Relaxed structures from a DFT study of Cu(cyclo[CH2CH2CHCHCH2CHCHCH])(hfac) adsorbed on Cu(111)

They can include metastable forms and reference structures, such as a clean host or a free molecule. Learned potentials proposed many of the starting structures, and made any amorphous part.

A slab (C13Cu101F6H12O2), relaxed in rev-vdW-DF2 with the first 50 atoms held:
134
Lattice="12.7551 0 0 -6.3776 11.0463 0 0 0 25" pbc="T T F"
Cu 1.275 0.736 6
Cu 3.826 0.736 6
Cu 6.378 0.736 6
Cu 8.929 0.736 6
Cu 11.48 0.736 6
Cu 0 2.946 6
Cu 2.551 2.946 6
Cu 5.102 2.946 6
Cu 7.653 2.946 6
Cu 10.204 2.946 6
Cu -1.276 5.155 6
Cu 1.275 5.155 6
Cu 3.826 5.155 6
Cu 6.378 5.155 6
Cu 8.929 5.155 6
Cu -2.551 7.364 6
Cu 0 7.364 6
Cu 2.551 7.364 6
Cu 5.102 7.364 6
Cu 7.653 7.364 6
Cu -3.827 9.573 6
Cu -1.276 9.573 6
Cu 1.275 9.573 6
Cu 3.826 9.573 6
Cu 6.378 9.573 6
Cu 0 0 8.083
Cu 2.551 0 8.083
Cu 5.102 0 8.083
Cu 7.653 0 8.083
Cu 10.204 0 8.083
Cu -1.276 2.209 8.083
Cu 1.276 2.209 8.083
Cu 3.826 2.209 8.083
Cu 6.378 2.209 8.083
Cu 8.929 2.209 8.083
Cu -2.551 4.418 8.083
Cu 0 4.418 8.083
Cu 2.551 4.418 8.083
Cu 5.102 4.418 8.083
Cu 7.653 4.418 8.083
Cu -3.827 6.628 8.083
Cu -1.276 6.628 8.083
Cu 1.275 6.628 8.083
Cu 3.826 6.628 8.083
Cu 6.378 6.628 8.083
Cu -5.102 8.837 8.083
Cu -2.551 8.837 8.083
Cu 0 8.837 8.083
Cu 2.551 8.837 8.083
Cu 5.102 8.837 8.083
Cu 2.538 1.457 10.15
Cu 5.095 1.47 10.146
Cu 7.649 1.476 10.148
Cu 10.203 1.473 10.148
Cu -1.282 3.68 10.143
Cu 1.271 3.684 10.133
Cu 3.83 3.68 10.135
Cu 6.379 3.679 10.143
Cu 8.921 3.684 10.148
Cu -2.563 5.897 10.14
Cu -0.002 5.892 10.148
Cu 5.105 5.889 10.13
Cu 7.65 5.897 10.135
Cu -1.281 8.103 10.144
Cu 1.27 8.103 10.15
Cu 3.821 8.106 10.137
Cu -0.006 10.316 10.143
Cu 2.543 10.318 10.141
Cu 0.005 1.466 10.155
Cu 2.547 5.889 10.15
Cu -3.832 8.132 10.166
Cu 6.376 8.128 10.166
Cu -2.58 10.304 10.177
Cu 5.122 10.304 10.188
Cu -5.114 10.311 10.284
Cu 6.377 0.74 12.214
Cu 8.918 0.743 12.211
Cu 3.84 0.763 12.19
Cu 11.465 0.764 12.198
Cu 7.648 2.947 12.219
Cu -0.034 2.981 12.194
Cu 2.582 2.974 12.164
Cu 5.116 2.953 12.204
Cu 10.182 2.955 12.208
Cu 6.376 5.15 12.199
Cu -1.292 5.169 12.191
Cu 1.266 5.155 12.215
Cu 3.83 5.158 12.196
Cu 8.919 5.156 12.209
Cu 5.071 7.337 12.154
Cu 7.651 7.34 12.164
Cu -2.544 7.355 12.194
Cu -0.002 7.363 12.217
Cu 2.537 7.363 12.207
Cu -1.255 9.57 12.187
Cu 1.265 9.578 12.216
Cu 3.783 9.575 12.178
Cu 1.26 0.811 12.313
Cu -3.83 9.562 12.382
Cu 6.334 9.558 12.408
Cu 1.327 2.503 14.191
H 6.059 7.749 14.422
H 3.666 0.339 14.547
H -2.794 9.09 14.51
H 4.558 9.469 14.516
C -3.788 9.562 14.531
H 11.83 0.839 14.676
C 6.491 8.723 14.689
C 5.59 9.743 14.781
C -3.691 10.95 14.806
H 8.265 7.612 14.979
O 2.559 3.965 15.138
O -0.278 3.312 15.233
C -4.829 8.646 15.155
C 12.057 0.049 15.42
C 1.81 0.808 15.426
F 10.052 4.362 15.435
F 4.356 5.871 15.422
C 2.095 5.063 15.535
C -0.312 4.521 15.593
F 2.789 7.381 15.622
C 0.747 5.436 15.697
F -1.887 6.35 15.825
H 2.365 1.653 15.868
C 3.15 6.116 15.969
H 0.526 6.453 16.016
H 11.2 0.093 16.12
C -1.706 5.02 16.053
C 0.56 0.438 16.202
H -4.808 8.78 16.254
H 0.285 1.317 16.802
H -5.585 10.687 16.93
F 3.3 6.099 17.319
F -1.848 4.821 17.39

A slab (C13Cu101F6H12O2), relaxed in rev-vdW-DF2 with the first 50 atoms held:
134
Lattice="12.7551 0 0 -6.3776 11.0463 0 0 0 25" pbc="T T F"
Cu 1.275 0.736 6
Cu 3.826 0.736 6
Cu 6.378 0.736 6
Cu 8.929 0.736 6
Cu 11.48 0.736 6
Cu 0 2.946 6
Cu 2.551 2.946 6
Cu 5.102 2.946 6
Cu 7.653 2.946 6
Cu 10.204 2.946 6
Cu -1.276 5.155 6
Cu 1.275 5.155 6
Cu 3.826 5.155 6
Cu 6.378 5.155 6
Cu 8.929 5.155 6
Cu -2.551 7.364 6
Cu 0 7.364 6
Cu 2.551 7.364 6
Cu 5.102 7.364 6
Cu 7.653 7.364 6
Cu -3.827 9.573 6
Cu -1.276 9.573 6
Cu 1.275 9.573 6
Cu 3.826 9.573 6
Cu 6.378 9.573 6
Cu 0 0 8.083
Cu 2.551 0 8.083
Cu 5.102 0 8.083
Cu 7.653 0 8.083
Cu 10.204 0 8.083
Cu -1.276 2.209 8.083
Cu 1.276 2.209 8.083
Cu 3.826 2.209 8.083
Cu 6.378 2.209 8.083
Cu 8.929 2.209 8.083
Cu -2.551 4.418 8.083
Cu 0 4.418 8.083
Cu 2.551 4.418 8.083
Cu 5.102 4.418 8.083
Cu 7.653 4.418 8.083
Cu -3.827 6.628 8.083
Cu -1.276 6.628 8.083
Cu 1.275 6.628 8.083
Cu 3.826 6.628 8.083
Cu 6.378 6.628 8.083
Cu -5.102 8.837 8.083
Cu -2.551 8.837 8.083
Cu 0 8.837 8.083
Cu 2.551 8.837 8.083
Cu 5.102 8.837 8.083
Cu -0.006 1.474 10.145
Cu 2.55 1.479 10.136
Cu 7.651 1.479 10.141
Cu -1.283 3.687 10.148
Cu 1.271 3.689 10.136
Cu 8.922 3.691 10.149
Cu 7.643 5.883 10.132
Cu -3.825 8.106 10.134
Cu -1.276 8.106 10.142
Cu 1.268 8.104 10.142
Cu 3.825 8.099 10.148
Cu 6.368 8.103 10.13
Cu -2.549 10.313 10.139
Cu -0.005 10.313 10.142
Cu 2.545 10.314 10.148
Cu 5.097 1.501 10.174
Cu 10.201 1.477 10.15
Cu 3.845 3.696 10.219
Cu 6.351 3.683 10.202
Cu -2.559 5.894 10.152
Cu 0.001 5.896 10.15
Cu 2.567 5.88 10.169
Cu 5.075 5.879 10.186
Cu -5.109 10.302 10.157
Cu 5.102 10.308 10.16
Cu 7.67 7.384 12.148
Cu 1.259 0.731 12.199
Cu 3.802 0.718 12.178
Cu 6.392 0.72 12.18
Cu 8.927 0.741 12.214
Cu 11.47 0.74 12.21
Cu -0.021 2.947 12.204
Cu 2.506 2.929 12.169
Cu 7.668 2.946 12.191
Cu 10.2 2.951 12.216
Cu -1.285 5.163 12.215
Cu 1.245 5.162 12.195
Cu 6.387 5.183 12.235
Cu 8.927 5.165 12.221
Cu -2.544 7.378 12.189
Cu -0.011 7.376 12.214
Cu 2.526 7.396 12.178
Cu 5.085 7.387 12.196
Cu -3.821 9.577 12.213
Cu -1.28 9.581 12.215
Cu 1.267 9.58 12.218
Cu 3.811 9.586 12.209
Cu 6.369 9.567 12.239
Cu 5.103 2.929 12.389
Cu 3.784 5.152 12.424
Cu 6.443 6.805 14.188
H 3.94 1.623 14.445
C 3.357 5.037 14.464
H 2.332 5.444 14.474
H 6.226 1.704 14.611
C 4.355 2.608 14.702
H 7.186 4.199 14.68
C 5.708 2.644 14.846
H 2.335 3.202 14.817
H 3.856 7.082 14.895
C 4.228 6.058 15.035
O 6.517 8.78 14.998
C 3.317 3.635 15.077
O 8.274 6.396 15.067
F 0.131 0.375 15.32
F -2 5.592 15.431
C 6.602 3.677 15.463
C -3.706 7.281 15.52
C -5.185 9.27 15.485
C -3.937 8.656 15.69
F 2.224 0.373 15.941
C 5.339 5.95 15.853
F -1.334 7.628 15.856
H 7.364 3.109 16.026
C -2.346 6.744 16.036
C -5.323 10.724 16.006
H -3.129 9.26 16.099
H 3.306 3.735 16.181
C 5.997 4.713 16.424
H 5.589 6.871 16.392
H 6.829 5.068 17.049
H 5.304 4.203 17.117
F -5.705 10.706 17.31
F -2.432 6.494 17.372

A slab (C13Cu101F6H12O2), relaxed in rev-vdW-DF2 with the first 50 atoms held:
134
Lattice="12.7551 0 0 -6.3776 11.0463 0 0 0 25" pbc="T T F"
Cu 1.275 0.736 6
Cu 3.826 0.736 6
Cu 6.378 0.736 6
Cu 8.929 0.736 6
Cu 11.48 0.736 6
Cu 0 2.946 6
Cu 2.551 2.946 6
Cu 5.102 2.946 6
Cu 7.653 2.946 6
Cu 10.204 2.946 6
Cu -1.276 5.155 6
Cu 1.275 5.155 6
Cu 3.826 5.155 6
Cu 6.378 5.155 6
Cu 8.929 5.155 6
Cu -2.551 7.364 6
Cu 0 7.364 6
Cu 2.551 7.364 6
Cu 5.102 7.364 6
Cu 7.653 7.364 6
Cu -3.827 9.573 6
Cu -1.276 9.573 6
Cu 1.275 9.573 6
Cu 3.826 9.573 6
Cu 6.378 9.573 6
Cu 0 0 8.083
Cu 2.551 0 8.083
Cu 5.102 0 8.083
Cu 7.653 0 8.083
Cu 10.204 0 8.083
Cu -1.276 2.209 8.083
Cu 1.276 2.209 8.083
Cu 3.826 2.209 8.083
Cu 6.378 2.209 8.083
Cu 8.929 2.209 8.083
Cu -2.551 4.418 8.083
Cu 0 4.418 8.083
Cu 2.551 4.418 8.083
Cu 5.102 4.418 8.083
Cu 7.653 4.418 8.083
Cu -3.827 6.628 8.083
Cu -1.276 6.628 8.083
Cu 1.275 6.628 8.083
Cu 3.826 6.628 8.083
Cu 6.378 6.628 8.083
Cu -5.102 8.837 8.083
Cu -2.551 8.837 8.083
Cu 0 8.837 8.083
Cu 2.551 8.837 8.083
Cu 5.102 8.837 8.083
Cu -0.006 1.474 10.146
Cu 2.552 1.472 10.134
Cu 5.095 1.474 10.14
Cu 7.644 1.475 10.147
Cu 10.193 1.48 10.146
Cu -1.285 3.686 10.147
Cu 1.271 3.688 10.133
Cu 6.372 3.694 10.146
Cu 8.923 3.683 10.149
Cu -2.557 5.895 10.146
Cu -0.005 5.9 10.138
Cu 7.649 5.894 10.139
Cu -3.833 8.103 10.14
Cu -1.273 8.109 10.142
Cu 6.359 8.095 10.145
Cu -5.105 10.313 10.136
Cu -0.009 10.311 10.143
Cu 2.547 10.309 10.147
Cu 5.093 10.315 10.134
Cu 3.821 3.71 10.168
Cu 2.568 5.905 10.214
Cu 5.074 5.9 10.225
Cu 1.296 8.09 10.169
Cu 3.822 8.091 10.207
Cu -2.559 10.308 10.152
Cu 1.264 0.746 12.196
Cu 3.815 0.737 12.205
Cu 6.365 0.739 12.217
Cu 8.913 0.753 12.214
Cu 11.464 0.763 12.204
Cu -0.023 2.948 12.205
Cu 2.518 2.921 12.158
Cu 5.112 2.926 12.175
Cu 7.649 2.948 12.213
Cu 10.192 2.953 12.218
Cu 1.23 5.144 12.168
Cu -1.291 5.158 12.21
Cu 6.398 5.154 12.204
Cu 8.93 5.153 12.206
Cu -2.552 7.372 12.191
Cu -0.027 7.369 12.194
Cu 7.673 7.359 12.189
Cu -3.839 9.574 12.216
Cu -1.29 9.579 12.218
Cu 1.25 9.602 12.184
Cu 3.819 9.624 12.194
Cu 6.362 9.618 12.164
Cu 5.152 7.398 12.318
Cu 3.819 5.125 12.389
Cu 2.535 7.365 12.37
Cu 6.609 8.306 14.196
H 2.396 3.975 14.418
H 4.635 3.536 14.516
C 2.506 7.396 14.523
H 1.6 8.021 14.503
H 3.545 9.24 14.526
C 3.023 4.835 14.693
H 6.279 5.514 14.674
C 4.355 4.566 14.786
C 3.661 8.175 14.787
H 1.172 5.813 14.982
O -5.491 10.099 15.136
C 2.236 6.039 15.155
O 8.11 7.311 15.23
F 1.643 1.557 15.429
C 5.482 5.321 15.42
F -2.525 5.731 15.432
C 4.886 7.873 15.407
C -4.308 10.24 15.539
F 3.733 0.951 15.627
C -3.581 7.882 15.594
C -3.315 9.256 15.704
F -1.211 7.43 15.835
H 5.334 8.781 15.846
C 2.457 0.633 15.975
H -2.324 9.569 16.026
H 5.949 4.605 16.123
C -2.455 6.922 16.055
C 5.19 6.611 16.192
H 2.342 6.131 16.253
H 6.089 6.817 16.791
H 4.382 6.42 16.92
F 2.368 0.753 17.325
F -2.562 6.693 17.391

A slab (C13Cu101F6H12O2), relaxed in rev-vdW-DF2 with the first 50 atoms held:
134
Lattice="12.7551 0 0 -6.3776 11.0463 0 0 0 25" pbc="T T F"
Cu 1.275 0.736 6
Cu 3.826 0.736 6
Cu 6.378 0.736 6
Cu 8.929 0.736 6
Cu 11.48 0.736 6
Cu 0 2.946 6
Cu 2.551 2.946 6
Cu 5.102 2.946 6
Cu 7.653 2.946 6
Cu 10.204 2.946 6
Cu -1.276 5.155 6
Cu 1.275 5.155 6
Cu 3.826 5.155 6
Cu 6.378 5.155 6
Cu 8.929 5.155 6
Cu -2.551 7.364 6
Cu 0 7.364 6
Cu 2.551 7.364 6
Cu 5.102 7.364 6
Cu 7.653 7.364 6
Cu -3.827 9.573 6
Cu -1.276 9.573 6
Cu 1.275 9.573 6
Cu 3.826 9.573 6
Cu 6.378 9.573 6
Cu 0 0 8.083
Cu 2.551 0 8.083
Cu 5.102 0 8.083
Cu 7.653 0 8.083
Cu 10.204 0 8.083
Cu -1.276 2.209 8.083
Cu 1.276 2.209 8.083
Cu 3.826 2.209 8.083
Cu 6.378 2.209 8.083
Cu 8.929 2.209 8.083
Cu -2.551 4.418 8.083
Cu 0 4.418 8.083
Cu 2.551 4.418 8.083
Cu 5.102 4.418 8.083
Cu 7.653 4.418 8.083
Cu -3.827 6.628 8.083
Cu -1.276 6.628 8.083
Cu 1.275 6.628 8.083
Cu 3.826 6.628 8.083
Cu 6.378 6.628 8.083
Cu -5.102 8.837 8.083
Cu -2.551 8.837 8.083
Cu 0 8.837 8.083
Cu 2.551 8.837 8.083
Cu 5.102 8.837 8.083
Cu 5.094 1.473 10.141
Cu 7.647 1.482 10.145
Cu 10.203 1.48 10.147
Cu -1.28 3.672 10.136
Cu 1.267 3.683 10.135
Cu 3.818 3.679 10.147
Cu 6.376 3.68 10.144
Cu -2.571 5.897 10.133
Cu -0.004 5.897 10.128
Cu 2.55 5.894 10.141
Cu 5.103 5.887 10.131
Cu 7.641 5.899 10.137
Cu 3.822 8.106 10.132
Cu -0.006 10.316 10.14
Cu 2.541 10.321 10.137
Cu 0.021 1.477 10.195
Cu 2.527 1.465 10.171
Cu 8.923 3.685 10.154
Cu -3.84 8.136 10.168
Cu -1.283 8.092 10.15
Cu 1.265 8.099 10.159
Cu 6.375 8.134 10.17
Cu -2.581 10.302 10.163
Cu 5.123 10.309 10.183
Cu -5.112 10.326 10.302
Cu -1.326 5.176 12.146
Cu 6.38 0.741 12.208
Cu 8.912 0.747 12.204
Cu 3.856 0.753 12.154
Cu 11.453 0.775 12.183
Cu 7.64 2.95 12.221
Cu 2.545 3.005 12.196
Cu 5.099 2.956 12.208
Cu 10.181 2.962 12.222
Cu 6.366 5.149 12.207
Cu 1.294 5.186 12.189
Cu 3.827 5.158 12.211
Cu 8.901 5.157 12.21
Cu -2.558 7.35 12.202
Cu -0.004 7.347 12.238
Cu 5.065 7.325 12.155
Cu 7.641 7.339 12.177
Cu 2.545 7.372 12.209
Cu -1.241 9.553 12.172
Cu 1.265 9.577 12.218
Cu 3.773 9.574 12.163
Cu -0.02 3.007 12.253
Cu 1.248 0.824 12.403
Cu -3.811 9.521 12.359
Cu 6.316 9.546 12.398
Cu -0.041 4.652 14.11
H 3.666 0.439 14.15
C 2.647 0.029 14.325
H 11.437 0.879 14.378
H 4.527 9.5 14.418
C 1.637 1.02 14.499
H 2.076 2.026 14.526
H 6.123 7.861 14.464
C -3.752 9.671 14.489
H -2.757 9.241 14.647
C 5.547 9.856 14.632
C 6.503 8.875 14.65
C 11.949 0.223 15.121
C -4.843 8.898 15.205
O 0.071 6.288 15.277
H -4.507 7.85 15.252
O -1.271 3.708 15.367
C 0.512 0.875 15.514
F -0.475 8.87 15.751
H 0.254 1.888 15.854
F 8.901 2.939 15.906
H 11.268 0.258 15.995
C -0.824 6.535 16.132
C -1.959 4.348 16.215
H -4.888 9.244 16.256
H 0.92 0.355 16.4
C -1.833 5.685 16.615
C -0.744 7.965 16.718
C 9.69 3.485 16.86
F -1.898 8.352 17.323
H -2.53 6.073 17.354
F 10.248 2.464 17.561
F 0.244 8.041 17.64
F 8.893 4.174 17.707
